Relaxed crystal structures

Cu2CrO5 (I41/a), relaxed in r2SCAN+U:
{"group": "I4_1/a", "origin": 2, "cell": {"a": 5.73, "c": 11.123}, "sites": [["Cu", "8c", 0, 0, 0], ["Cr", "4b", 0, 0.25, 0.625], ["O", "4a", 0, 0.25, 0.125], ["O", "16f", 0.292, 0.1399, 0.9585]]}

LaCuO3 (R-3c), relaxed in HSE06:
{"group": "R-3c", "cell": {"a": 5.491, "c": 13.142}, "sites": [["La", "6a", 0, 0, 0.25], ["Cu", "6b", 0, 0, 0], ["O", "18e", 0.5582, 0, 0.25]]}

CuCrO4 (C2/c), relaxed in r2SCAN+U:
{"group": "C2/c", "cell": {"a": 5.562, "b": 8.081, "c": 6.543, "beta": 96.18}, "sites": [["Cu", "4a", 0, 0, 0], ["Cr", "4e", 0, 0.3526, 0.25], ["O", "8f", 0.0049, 0.2373, 0.0476], ["O", "8f", 0.2529, 0.9711, 0.2261]]}

Y2Cu2O5 (I41/amd), relaxed in HSE06:
{"group": "I4_1/amd", "origin": 2, "cell": {"a": 6.792, "c": 10.475}, "sites": [["Cu", "8c", 0, 0, 0], ["Y", "8d", 0, 0, 0.5], ["O", "4b", 0, 0.25, 0.375], ["O", "16g", 0.7845, 0.0345, 0.875]]}

CuCdO2 (I41/a), relaxed in r2SCAN+U:
{"group": "I4_1/a", "origin": 2, "cell": {"a": 6.535, "c": 8.565}, "sites": [["Cu", "8c", 0, 0, 0], ["Cd", "8d", 0, 0, 0.5], ["O", "16f", 0.042, 0.0096, 0.2282]]}

Cu2CrO5 (I41/a), relaxed in HSE06:
{"group": "I4_1/a", "origin": 2, "cell": {"a": 5.705, "c": 11.452}, "sites": [["Cu", "8c", 0, 0, 0], ["Cr", "4b", 0, 0.25, 0.625], ["O", "4a", 0, 0.25, 0.125], ["O", "16f", 0.2818, 0.1634, 0.9544]]}

Cu2Au2O5 (I41/a), relaxed in r2SCAN+U:
{"group": "I4_1/a", "origin": 2, "cell": {"a": 6.443, "c": 10.234}, "sites": [["Au", "8c", 0, 0, 0], ["Cu", "8d", 0, 0, 0.5], ["O", "4b", 0, 0.25, 0.625], ["O", "16f", 0.1226, 0.9927, 0.1783]]}
